Relaxed structures from a DFT study of C in place of N at the 180° domain wall on (10-10) in wurtzite AlN

They can include metastable forms and reference structures, such as a clean host or a free molecule. Learned potentials proposed many of the starting structures, and made any amorphous part.

The defect with the wall at one place (Al108CN107, charge -1), relaxed in r2SCAN+rVV10:
216
Lattice="10.0516 0 0 0 9.1249 0 0.0001 1.5206 23.7574" pbc="T T T"
N 2.683 2.198 0.928
Al 4.591 2.198 0.928
N 7.707 2.198 0.928
Al 9.616 2.198 0.931
N 2.683 5.239 0.93
Al 4.592 5.239 0.93
N 7.707 5.239 0.929
Al 9.615 5.239 0.933
N 2.683 8.281 0.928
Al 4.592 8.281 0.929
N 7.707 8.281 0.928
Al 9.616 8.28 0.931
N 0.187 0.677 1.776
Al 2.064 0.677 1.762
N 5.212 0.677 1.775
Al 7.089 0.677 1.763
N 0.187 3.718 1.777
Al 2.064 3.718 1.763
N 5.212 3.718 1.776
Al 7.089 3.718 1.763
N 0.187 6.76 1.778
Al 2.064 6.76 1.763
N 5.212 6.76 1.776
Al 7.089 6.76 1.764
N 2.689 0.677 3.527
Al 4.578 0.677 3.534
N 7.715 0.677 3.528
Al 9.604 0.677 3.534
N 2.689 3.718 3.527
Al 4.578 3.718 3.535
N 7.715 3.718 3.528
Al 9.604 3.718 3.535
N 2.689 6.76 3.528
Al 4.579 6.76 3.535
N 7.715 6.76 3.529
Al 9.604 6.76 3.536
N 0.176 2.197 4.403
Al 2.066 2.197 4.398
N 5.202 2.197 4.404
Al 7.091 2.197 4.399
N 0.176 5.238 4.402
Al 2.066 5.239 4.397
N 5.202 5.239 4.403
Al 7.092 5.239 4.399
N 0.176 8.282 4.402
Al 2.066 8.282 4.397
N 5.202 8.281 4.403
Al 7.091 8.281 4.399
N 2.7 2.197 6.154
Al 4.577 2.197 6.171
N 7.726 2.197 6.156
Al 9.603 2.197 6.17
N 2.701 5.238 6.153
Al 4.578 5.238 6.17
N 7.726 5.238 6.156
Al 9.603 5.238 6.169
N 2.701 8.282 6.153
Al 4.578 8.281 6.17
N 7.726 8.281 6.156
Al 9.603 8.282 6.169
N 0.171 0.677 7.001
Al 2.079 0.677 7.003
N 5.196 0.677 7.003
Al 7.105 0.677 7.007
N 0.171 3.718 7.001
Al 2.078 3.718 7.003
N 5.196 3.718 7.003
Al 7.105 3.718 7.006
N 0.173 6.76 6.992
Al 2.08 6.76 6.998
N 5.196 6.76 7.001
Al 7.105 6.76 7.004
N 2.173 0.677 8.847
N 2.174 3.718 8.847
Al 0.265 6.76 8.847
N 2.175 6.76 8.84
N 7.198 6.76 8.848
Al 0.263 0.678 8.859
Al 5.29 0.677 8.861
N 7.198 0.678 8.851
Al 0.264 3.717 8.859
Al 5.29 3.718 8.861
N 7.198 3.717 8.851
Al 5.291 6.76 8.859
Al 2.785 2.197 9.698
N 4.664 2.197 9.696
Al 7.816 2.197 9.701
N 9.692 2.197 9.694
Al 2.789 5.241 9.69
N 4.666 5.24 9.694
Al 7.815 5.239 9.696
N 9.691 5.244 9.68
Al 2.789 8.279 9.69
N 4.666 8.28 9.694
Al 7.815 8.281 9.697
N 9.691 8.276 9.68
N 2.151 2.197 11.449
Al 0.27 5.244 11.448
N 2.159 5.244 11.439
N 7.182 5.24 11.448
Al 0.27 8.276 11.448
N 2.159 8.275 11.439
N 7.182 8.28 11.448
Al 0.259 2.197 11.477
Al 5.298 2.197 11.465
N 7.184 2.197 11.453
Al 5.298 5.238 11.464
Al 5.298 8.282 11.464
Al 2.772 3.722 12.327
N 4.662 3.719 12.318
Al 7.802 3.719 12.347
N 9.69 3.741 12.299
Al 2.776 6.76 12.331
N 4.668 6.76 12.328
Al 7.802 6.76 12.334
N 9.694 6.76 12.315
Al 2.772 9.798 12.327
N 4.662 9.801 12.318
Al 7.802 9.801 12.347
N 9.691 9.779 12.299
Al 0.259 3.718 14.087
N 2.172 3.743 14.07
Al 5.259 3.716 14.091
N 7.132 3.729 14.081
Al 0.261 6.76 14.081
N 2.153 6.76 14.081
Al 5.291 6.76 14.092
N 7.176 6.76 14.086
Al 0.26 9.801 14.087
N 2.172 9.777 14.07
Al 5.259 9.804 14.091
N 7.132 9.791 14.081
Al 2.709 2.197 14.966
N 4.625 2.197 14.967
Al 7.798 2.197 14.966
C 9.691 2.198 14.966
Al 2.771 5.242 14.964
N 4.659 5.247 14.971
Al 7.801 5.229 14.958
N 9.687 5.264 14.956
Al 2.771 8.277 14.964
N 4.659 8.273 14.971
Al 7.801 8.291 14.958
N 9.687 8.256 14.956
Al 0.258 2.197 16.725
Al 5.259 2.197 16.718
N 7.133 2.197 16.739
Al 0.249 5.227 16.711
N 2.147 5.239 16.724
Al 5.29 5.239 16.72
N 7.18 5.238 16.724
Al 0.249 8.293 16.711
N 2.147 8.281 16.724
Al 5.29 8.281 16.72
N 7.18 8.281 16.723
N 2.172 2.197 16.757
Al 2.773 3.721 17.603
N 4.661 3.728 17.609
Al 7.804 3.708 17.59
N 9.69 3.729 17.639
Al 2.77 6.76 17.593
N 4.665 6.76 17.604
Al 7.809 6.76 17.591
N 9.696 6.76 17.602
Al 2.773 9.798 17.603
N 4.661 9.792 17.609
Al 7.804 9.812 17.59
N 9.69 9.79 17.639
Al 0.265 3.722 19.368
N 2.158 3.722 19.372
Al 5.293 3.719 19.353
N 7.183 3.719 19.364
Al 0.264 6.76 19.352
N 2.158 6.76 19.362
Al 5.292 6.76 19.352
N 7.185 6.76 19.358
Al 0.265 9.798 19.368
N 2.158 9.798 19.372
Al 5.293 9.801 19.353
N 7.182 9.8 19.364
Al 2.785 2.197 20.226
N 4.673 2.197 20.238
Al 7.812 2.197 20.224
Al 2.786 5.241 20.228
N 4.674 5.24 20.24
Al 7.813 5.239 20.223
Al 2.786 8.279 20.228
N 4.674 8.279 20.241
Al 7.813 8.281 20.223
N 9.699 2.197 20.251
N 9.699 5.245 20.251
N 9.699 8.274 20.251
Al 0.278 2.197 22.001
N 2.155 2.197 21.995
Al 5.303 2.197 21.993
N 7.18 2.197 21.993
Al 0.278 5.242 22
N 2.155 5.24 21.996
Al 5.304 5.239 21.994
N 7.181 5.24 21.993
Al 0.277 8.278 22
N 2.155 8.279 21.996
Al 5.304 8.28 21.995
N 7.181 8.28 21.993
Al 2.779 3.719 22.831
N 4.687 3.718 22.84
Al 7.804 3.718 22.83
N 9.713 3.719 22.844
Al 2.779 6.76 22.833
N 4.688 6.76 22.842
Al 7.805 6.76 22.831
N 9.713 6.76 22.848
Al 2.778 9.801 22.831
N 4.687 9.801 22.84
Al 7.804 9.801 22.83
N 9.713 9.8 22.844

The defect with the wall at one place (Al108CN107, charge -1), relaxed in r2SCAN+rVV10:
216
Lattice="10.0516 0 0 0 9.1249 0 0.0001 1.5206 23.7574" pbc="T T T"
N 2.682 2.197 0.923
Al 4.589 2.197 0.933
N 7.705 2.197 0.915
Al 9.615 2.197 0.922
N 2.682 5.24 0.925
Al 4.59 5.239 0.936
N 7.707 5.239 0.922
Al 9.617 5.24 0.934
N 2.682 8.279 0.925
Al 4.59 8.28 0.936
N 7.707 8.28 0.921
Al 9.617 8.279 0.934
N 0.189 0.681 1.755
Al 2.065 0.676 1.771
N 5.214 0.677 1.769
Al 7.09 0.678 1.764
N 0.189 3.713 1.755
Al 2.065 3.718 1.771
N 5.214 3.717 1.769
Al 7.09 3.716 1.764
N 0.188 6.759 1.769
Al 2.064 6.759 1.776
N 5.216 6.759 1.77
Al 7.095 6.759 1.773
N 2.698 0.677 3.523
Al 4.582 0.675 3.539
N 7.721 0.681 3.514
Al 9.61 0.681 3.523
N 2.698 3.717 3.523
Al 4.582 3.718 3.539
N 7.721 3.712 3.514
Al 9.61 3.712 3.523
N 2.696 6.759 3.528
Al 4.582 6.759 3.539
N 7.728 6.759 3.523
Al 9.621 6.759 3.552
N 0.185 2.197 4.389
Al 2.077 2.197 4.409
N 5.211 2.197 4.403
Al 7.104 2.197 4.405
N 0.189 5.216 4.373
Al 2.077 5.238 4.421
N 5.218 5.238 4.392
Al 7.107 5.235 4.402
N 0.189 8.303 4.373
Al 2.077 8.28 4.421
N 5.218 8.28 4.392
Al 7.107 8.284 4.402
N 7.707 5.214 6.145
N 7.707 8.305 6.145
N 2.703 2.197 6.16
Al 4.588 2.197 6.167
N 7.726 2.197 6.156
Al 9.618 2.197 6.156
N 2.747 5.228 6.155
Al 4.62 5.241 6.166
Al 9.62 5.238 6.162
N 2.747 8.291 6.155
Al 4.62 8.277 6.166
Al 9.62 8.28 6.161
N 0.192 0.701 7.031
Al 2.078 0.666 7.033
N 5.22 0.684 7.046
Al 7.108 0.679 7.039
N 0.192 3.693 7.031
Al 2.078 3.728 7.033
N 5.22 3.71 7.046
Al 7.108 3.714 7.039
C 0.188 6.759 7.041
Al 2.082 6.76 7.04
N 5.253 6.759 7.041
Al 7.169 6.759 7.041
N 2.699 0.675 8.799
Al 4.589 0.676 8.795
N 7.732 0.676 8.799
Al 9.629 0.664 8.786
N 2.699 3.719 8.798
Al 4.589 3.718 8.795
N 7.732 3.718 8.799
Al 9.63 3.729 8.786
N 2.746 6.759 8.814
Al 4.62 6.759 8.793
N 7.707 6.759 8.832
Al 9.621 6.76 8.8
N 0.183 2.197 9.677
Al 2.07 2.197 9.666
N 5.214 2.197 9.679
Al 7.109 2.197 9.668
N 0.189 5.227 9.714
Al 2.075 5.249 9.665
N 5.218 5.229 9.684
Al 7.106 5.235 9.678
N 0.189 8.291 9.714
Al 2.075 8.27 9.665
N 5.218 8.29 9.684
Al 7.106 8.283 9.678
N 2.695 2.197 11.433
Al 4.587 2.197 11.428
N 7.72 2.197 11.437
Al 9.615 2.197 11.427
N 2.697 5.237 11.439
Al 4.586 5.238 11.428
N 7.721 5.235 11.447
Al 9.615 5.235 11.443
N 2.697 8.281 11.439
Al 4.586 8.281 11.428
N 7.721 8.284 11.447
Al 9.615 8.284 11.443
N 0.18 3.712 12.326
Al 2.066 3.718 12.298
N 5.205 3.716 12.316
Al 7.093 3.716 12.303
N 0.18 6.759 12.326
Al 2.068 6.759 12.299
N 5.206 6.759 12.313
Al 7.094 6.759 12.301
N 0.18 9.807 12.326
Al 2.066 9.801 12.298
N 5.205 9.802 12.316
Al 7.093 9.803 12.303
N 2.699 3.717 14.067
Al 4.575 3.717 14.07
N 7.724 3.716 14.071
Al 9.602 3.715 14.075
N 2.699 6.759 14.068
Al 4.576 6.759 14.068
N 7.724 6.759 14.07
Al 9.602 6.759 14.076
N 2.699 9.802 14.067
Al 4.575 9.801 14.07
N 7.724 9.802 14.071
Al 9.602 9.803 14.075
N 0.166 2.197 14.923
Al 2.075 2.197 14.906
N 5.192 2.197 14.916
Al 7.1 2.197 14.908
N 0.166 5.237 14.919
Al 2.075 5.238 14.905
N 5.192 5.238 14.915
Al 7.101 5.238 14.906
N 0.166 8.281 14.919
Al 2.075 8.28 14.905
N 5.192 8.28 14.914
Al 7.101 8.28 14.905
Al 0.264 2.197 16.766
N 2.173 2.197 16.762
Al 5.288 2.197 16.762
N 7.197 2.197 16.762
Al 0.264 5.238 16.763
N 2.172 5.238 16.761
Al 5.288 5.238 16.761
N 7.197 5.238 16.761
Al 0.264 8.28 16.763
N 2.173 8.28 16.76
Al 5.288 8.28 16.761
N 7.197 8.28 16.76
Al 2.791 3.718 17.596
N 4.668 3.718 17.608
Al 7.816 3.718 17.595
N 9.693 3.718 17.61
Al 2.791 6.759 17.595
N 4.668 6.759 17.608
Al 7.816 6.759 17.594
N 9.693 6.759 17.608
Al 2.791 9.8 17.596
N 4.668 9.8 17.608
Al 7.816 9.8 17.595
N 9.693 9.8 17.609
Al 0.276 3.718 19.368
N 2.165 3.718 19.361
Al 5.302 3.718 19.367
N 7.191 3.718 19.36
Al 0.276 6.76 19.367
N 2.165 6.759 19.36
Al 5.302 6.759 19.367
N 7.191 6.76 19.359
Al 0.276 9.8 19.367
N 2.165 9.8 19.36
Al 5.302 9.8 19.367
N 7.191 9.8 19.36
Al 2.788 2.196 20.231
N 4.678 2.196 20.235
Al 7.814 2.196 20.23
N 9.704 2.196 20.234
Al 2.789 5.239 20.231
N 4.678 5.239 20.235
Al 7.814 5.239 20.229
N 9.704 5.239 20.234
Al 2.789 8.28 20.232
N 4.678 8.28 20.236
Al 7.814 8.28 20.23
N 9.704 8.28 20.235
Al 0.277 2.195 22.001
N 2.155 2.196 21.988
Al 5.303 2.196 22.002
N 7.179 2.195 21.985
Al 0.277 5.24 22.001
N 2.155 5.239 21.988
Al 5.303 5.239 22.002
N 7.179 5.24 21.985
Al 0.277 8.28 22.002
N 2.155 8.28 21.988
Al 5.303 8.28 22.003
N 7.18 8.28 21.987
Al 2.776 3.717 22.837
N 4.684 3.718 22.834
Al 7.8 3.718 22.83
N 9.707 3.718 22.825
Al 2.775 6.76 22.839
N 4.684 6.759 22.836
Al 7.802 6.76 22.836
N 9.709 6.76 22.833
Al 2.775 9.8 22.839
N 4.684 9.801 22.835
Al 7.802 9.8 22.836
N 9.709 9.8 22.833

The defect with the wall at one place (Al108CN107, charge -1), relaxed in r2SCAN+rVV10:
216
Lattice="10.0516 0 0 0 9.1249 0 0.0001 1.5206 23.7574" pbc="T T T"
N 2.68 2.197 0.925
Al 4.589 2.198 0.93
N 7.704 2.198 0.925
Al 9.613 2.197 0.931
N 2.68 5.24 0.926
Al 4.589 5.24 0.931
N 7.705 5.24 0.926
Al 9.614 5.24 0.932
N 2.68 8.281 0.924
Al 4.589 8.281 0.93
N 7.705 8.281 0.925
Al 9.614 8.282 0.93
N 0.184 0.677 1.773
Al 2.061 0.677 1.764
N 5.21 0.677 1.773
Al 7.087 0.677 1.765
N 0.184 3.718 1.771
Al 2.061 3.718 1.763
N 5.21 3.718 1.773
Al 7.087 3.718 1.764
N 0.184 6.761 1.771
Al 2.061 6.761 1.763
N 5.21 6.761 1.773
Al 7.087 6.761 1.764
N 2.687 0.677 3.524
Al 4.577 0.677 3.537
N 7.712 0.677 3.526
Al 9.602 0.677 3.536
N 2.687 3.717 3.523
Al 4.577 3.718 3.536
N 7.713 3.718 3.525
Al 9.602 3.717 3.534
N 2.687 6.762 3.523
Al 4.577 6.761 3.536
N 7.713 6.761 3.525
Al 9.602 6.762 3.534
N 0.175 2.197 4.399
Al 2.064 2.197 4.4
N 5.2 2.198 4.401
Al 7.09 2.198 4.402
N 0.175 5.239 4.391
Al 2.064 5.239 4.395
N 5.202 5.239 4.398
Al 7.09 5.239 4.399
N 0.174 8.282 4.399
Al 2.064 8.282 4.4
N 5.2 8.281 4.401
Al 7.09 8.281 4.402
N 2.703 5.239 6.145
N 2.699 2.195 6.153
Al 4.576 2.196 6.173
N 7.724 2.198 6.155
Al 9.602 2.197 6.172
Al 4.577 5.239 6.169
N 7.724 5.239 6.153
Al 9.601 5.239 6.16
N 2.699 8.284 6.153
Al 4.576 8.283 6.173
N 7.724 8.281 6.155
Al 9.602 8.282 6.172
N 0.166 0.677 7.001
Al 2.07 0.677 7.009
N 5.198 0.677 7.001
Al 7.108 0.677 7.011
N 0.174 3.723 6.984
Al 2.08 3.72 6.997
N 5.194 3.719 7
Al 7.103 3.719 7.008
N 0.174 6.756 6.984
Al 2.08 6.758 6.997
N 5.194 6.76 7
Al 7.103 6.76 7.008
N 2.163 0.677 8.849
Al 0.261 3.724 8.842
N 2.172 3.724 8.836
N 7.191 3.72 8.849
Al 0.261 6.755 8.843
N 2.172 6.755 8.836
N 7.191 6.759 8.849
Al 0.248 0.677 8.872
Al 5.29 0.677 8.861
N 7.196 0.677 8.852
Al 5.288 3.718 8.86
Al 5.288 6.761 8.86
Al 2.782 2.201 9.688
N 4.656 2.198 9.686
Al 7.81 2.198 9.708
N 9.683 2.221 9.665
Al 2.785 5.239 9.691
N 4.662 5.239 9.697
Al 7.811 5.239 9.695
N 9.688 5.239 9.682
Al 2.782 8.278 9.688
N 4.656 8.281 9.686
Al 7.81 8.281 9.708
N 9.683 8.258 9.665
N 2.175 2.223 11.436
N 7.135 2.208 11.447
N 2.156 5.239 11.446
N 2.175 8.256 11.436
N 7.135 8.271 11.447
Al 0.265 2.198 11.456
Al 5.264 2.195 11.462
Al 0.266 5.24 11.451
Al 5.296 5.239 11.463
N 7.179 5.239 11.452
Al 0.265 8.281 11.456
Al 5.264 8.284 11.462
Al 2.772 3.722 12.329
N 4.661 3.726 12.337
Al 7.802 3.708 12.323
N 9.689 3.743 12.321
N 9.689 6.736 12.321
Al 2.772 6.756 12.329
N 4.661 6.753 12.337
Al 7.802 6.771 12.323
Al 2.71 9.802 12.331
N 4.627 9.802 12.332
Al 7.798 9.802 12.33
C 9.693 9.802 12.33
Al 0.251 3.707 14.077
N 2.148 3.718 14.09
Al 5.291 3.718 14.086
N 7.181 3.718 14.09
Al 0.251 6.772 14.077
N 2.148 6.76 14.09
Al 5.292 6.761 14.086
N 7.181 6.761 14.09
Al 0.26 9.802 14.089
N 2.173 9.802 14.122
Al 5.26 9.802 14.085
N 7.134 9.802 14.104
Al 2.772 2.201 14.969
N 4.661 2.207 14.975
Al 7.803 2.187 14.956
N 9.69 2.209 15.004
Al 2.77 5.239 14.96
N 4.665 5.239 14.97
Al 7.809 5.24 14.957
N 9.696 5.239 14.968
Al 2.773 8.278 14.969
N 4.661 8.272 14.975
Al 7.804 8.292 14.956
N 9.69 8.27 15.004
Al 0.265 2.202 16.732
N 2.157 2.201 16.738
Al 5.294 2.198 16.718
N 7.182 2.199 16.729
Al 0.264 5.239 16.716
N 2.158 5.239 16.728
Al 5.293 5.239 16.717
N 7.184 5.239 16.724
Al 0.265 8.277 16.732
N 2.158 8.277 16.738
Al 5.294 8.28 16.718
N 7.182 8.28 16.729
Al 2.782 3.72 17.599
N 4.673 3.72 17.606
Al 7.809 3.719 17.594
N 9.698 3.725 17.616
Al 2.782 6.758 17.599
N 4.673 6.759 17.606
Al 7.809 6.76 17.594
N 9.698 6.754 17.616
Al 2.781 9.802 17.597
N 4.672 9.802 17.604
Al 7.808 9.802 17.595
N 9.698 9.802 17.617
Al 0.27 3.721 19.361
N 2.163 3.72 19.365
Al 5.296 3.719 19.355
N 7.188 3.719 19.361
Al 0.27 6.758 19.361
N 2.163 6.758 19.365
Al 5.296 6.76 19.355
N 7.188 6.759 19.361
Al 0.27 9.802 19.361
N 2.163 9.802 19.364
Al 5.296 9.802 19.354
N 7.187 9.802 19.362
Al 2.789 2.198 20.227
N 4.677 2.198 20.238
Al 7.814 2.198 20.226
N 9.702 2.199 20.242
Al 2.79 5.239 20.23
N 4.677 5.239 20.239
Al 7.815 5.239 20.227
N 9.702 5.239 20.246
Al 2.789 8.28 20.227
N 4.677 8.281 20.238
Al 7.814 8.281 20.226
N 9.702 8.28 20.242
Al 0.277 2.198 21.999
N 2.155 2.198 21.991
Al 5.303 2.198 21.996
N 7.18 2.198 21.989
Al 0.277 5.239 22.001
N 2.155 5.239 21.993
Al 5.303 5.239 21.997
N 7.18 5.239 21.991
Al 0.277 8.281 21.999
N 2.155 8.281 21.991
Al 5.303 8.281 21.996
N 7.18 8.281 21.99
Al 2.777 3.718 22.832
N 4.686 3.718 22.838
Al 7.802 3.718 22.832
N 9.711 3.718 22.84
Al 2.777 6.76 22.832
N 4.686 6.76 22.838
Al 7.803 6.76 22.832
N 9.711 6.76 22.84
Al 2.777 9.802 22.831
N 4.686 9.802 22.837
Al 7.802 9.802 22.831
N 9.711 9.802 22.839

The defect with the wall at one place (Al108CN107, charge -1), relaxed in r2SCAN+rVV10:
216
Lattice="10.0516 0 0 0 9.1249 0 0.0001 1.5206 23.7574" pbc="T T T"
N 2.676 2.197 0.924
Al 4.585 2.198 0.93
N 7.701 2.198 0.926
Al 9.61 2.197 0.931
N 2.676 5.24 0.924
Al 4.585 5.24 0.93
N 7.701 5.24 0.926
Al 9.61 5.24 0.932
N 2.676 8.281 0.923
Al 4.585 8.281 0.929
N 7.701 8.281 0.925
Al 9.61 8.282 0.93
N 0.181 0.677 1.774
Al 2.058 0.677 1.763
N 5.206 0.677 1.773
Al 7.083 0.677 1.766
N 0.181 3.718 1.772
Al 2.058 3.718 1.763
N 5.206 3.718 1.773
Al 7.083 3.718 1.766
N 0.181 6.761 1.772
Al 2.058 6.761 1.763
N 5.206 6.761 1.773
Al 7.083 6.761 1.765
N 2.682 0.677 3.523
Al 4.57 0.677 3.535
N 7.708 0.677 3.526
Al 9.596 0.677 3.535
N 2.682 3.718 3.522
Al 4.57 3.718 3.534
N 7.708 3.718 3.526
Al 9.596 3.717 3.533
N 2.682 6.761 3.522
Al 4.57 6.761 3.534
N 7.707 6.761 3.526
Al 9.596 6.762 3.533
N 0.169 2.197 4.4
Al 2.061 2.197 4.403
N 5.195 2.198 4.401
Al 7.087 2.197 4.408
N 0.169 5.24 4.393
Al 2.061 5.239 4.399
N 5.195 5.239 4.398
Al 7.087 5.24 4.405
N 0.169 8.282 4.4
Al 2.061 8.281 4.403
N 5.195 8.281 4.401
Al 7.087 8.282 4.408
N 2.684 5.239 6.148
N 2.683 2.197 6.154
Al 4.575 2.197 6.166
N 7.708 2.197 6.16
Al 9.601 2.196 6.167
Al 4.575 5.239 6.163
N 7.707 5.239 6.158
Al 9.599 5.239 6.156
N 2.683 8.282 6.154
Al 4.575 8.282 6.166
N 7.709 8.282 6.16
Al 9.601 8.283 6.168
N 0.165 0.677 7.036
Al 2.051 0.677 7.034
N 5.201 0.677 7.03
Al 7.09 0.677 7.048
N 0.169 3.723 7.019
Al 2.057 3.721 7.029
N 5.199 3.72 7.029
Al 7.086 3.718 7.04
N 0.169 6.756 7.019
Al 2.057 6.758 7.029
N 5.199 6.759 7.029
Al 7.086 6.761 7.04
N 2.696 0.677 8.776
Al 4.566 0.677 8.798
N 7.721 0.677 8.802
Al 9.607 0.677 8.829
N 2.701 3.727 8.772
Al 4.572 3.722 8.8
N 7.719 3.716 8.791
Al 9.601 3.72 8.793
N 2.701 6.752 8.772
Al 4.572 6.757 8.8
N 7.719 6.763 8.791
Al 9.601 6.759 8.793
N 0.191 2.218 9.605
Al 2.084 2.205 9.627
N 5.176 2.198 9.627
N 0.168 5.239 9.622
Al 2.074 5.239 9.631
N 5.194 5.239 9.637
Al 7.104 5.239 9.646
N 0.19 8.261 9.605
Al 2.083 8.274 9.627
N 5.176 8.281 9.627
Al 7.088 2.198 9.656
Al 7.088 8.281 9.656
Al 0.267 2.198 11.482
N 2.205 2.219 11.46
Al 5.246 2.196 11.491
N 7.134 2.209 11.495
Al 0.259 5.239 11.48
N 2.169 5.239 11.476
Al 5.289 5.239 11.495
N 7.192 5.239 11.49
Al 0.266 8.281 11.483
N 2.205 8.259 11.46
Al 5.246 8.283 11.491
N 7.135 8.27 11.495
Al 2.784 3.724 12.323
N 4.656 3.729 12.342
Al 7.813 3.707 12.32
N 9.687 3.74 12.321
N 9.687 6.739 12.321
Al 2.784 6.755 12.323
N 4.656 6.75 12.342
Al 7.813 6.772 12.32
Al 2.729 9.802 12.327
N 4.624 9.802 12.339
Al 7.807 9.802 12.324
C 9.688 9.802 12.328
Al 0.257 3.707 14.081
N 2.152 3.718 14.089
Al 5.3 3.718 14.092
N 7.187 3.718 14.092
Al 0.258 6.772 14.081
N 2.152 6.76 14.089
Al 5.3 6.761 14.092
N 7.187 6.761 14.092
Al 0.263 9.802 14.088
N 2.175 9.802 14.119
Al 5.27 9.802 14.091
N 7.14 9.802 14.107
Al 2.774 2.2 14.967
N 4.664 2.207 14.975
Al 7.806 2.187 14.956
N 9.694 2.208 15.002
Al 2.773 5.239 14.957
N 4.669 5.239 14.97
Al 7.811 5.24 14.958
N 9.7 5.239 14.966
Al 2.775 8.278 14.967
N 4.665 8.272 14.975
Al 7.807 8.292 14.956
N 9.694 8.27 15.002
Al 0.268 2.201 16.732
N 2.16 2.201 16.737
Al 5.296 2.199 16.718
N 7.184 2.199 16.731
Al 0.268 5.24 16.716
N 2.161 5.239 16.727
Al 5.296 5.239 16.718
N 7.187 5.239 16.726
Al 0.268 8.278 16.731
N 2.16 8.278 16.737
Al 5.297 8.28 16.718
N 7.185 8.28 16.731
Al 2.784 3.72 17.598
N 4.675 3.72 17.607
Al 7.811 3.719 17.595
N 9.7 3.724 17.615
Al 2.784 6.758 17.598
N 4.675 6.759 17.607
Al 7.811 6.76 17.595
N 9.7 6.754 17.615
Al 2.783 9.802 17.597
N 4.674 9.802 17.604
Al 7.809 9.802 17.595
N 9.7 9.802 17.616
Al 0.271 3.721 19.361
N 2.164 3.72 19.364
Al 5.297 3.719 19.355
N 7.189 3.719 19.361
Al 0.271 6.758 19.361
N 2.164 6.759 19.364
Al 5.297 6.76 19.356
N 7.189 6.76 19.362
Al 0.271 9.802 19.361
N 2.164 9.802 19.364
Al 5.297 9.802 19.354
N 7.188 9.802 19.362
Al 2.789 2.198 20.227
N 4.677 2.198 20.237
Al 7.815 2.198 20.226
N 9.703 2.199 20.242
Al 2.79 5.239 20.229
N 4.677 5.239 20.239
Al 7.815 5.239 20.227
N 9.702 5.239 20.245
Al 2.789 8.281 20.227
N 4.677 8.281 20.238
Al 7.815 8.281 20.226
N 9.703 8.28 20.242
Al 0.276 2.198 21.999
N 2.154 2.198 21.99
Al 5.302 2.198 21.996
N 7.179 2.198 21.989
Al 0.276 5.239 22.001
N 2.154 5.239 21.991
Al 5.302 5.239 21.997
N 7.179 5.239 21.991
Al 0.276 8.281 21.999
N 2.154 8.281 21.99
Al 5.302 8.281 21.996
N 7.179 8.281 21.99
Al 2.776 3.718 22.831
N 4.684 3.718 22.838
Al 7.801 3.718 22.832
N 9.71 3.718 22.84
Al 2.776 6.76 22.831
N 4.684 6.76 22.838
Al 7.801 6.76 22.832
N 9.71 6.761 22.841
Al 2.775 9.802 22.83
N 4.684 9.802 22.837
Al 7.801 9.802 22.831
N 9.71 9.802 22.839
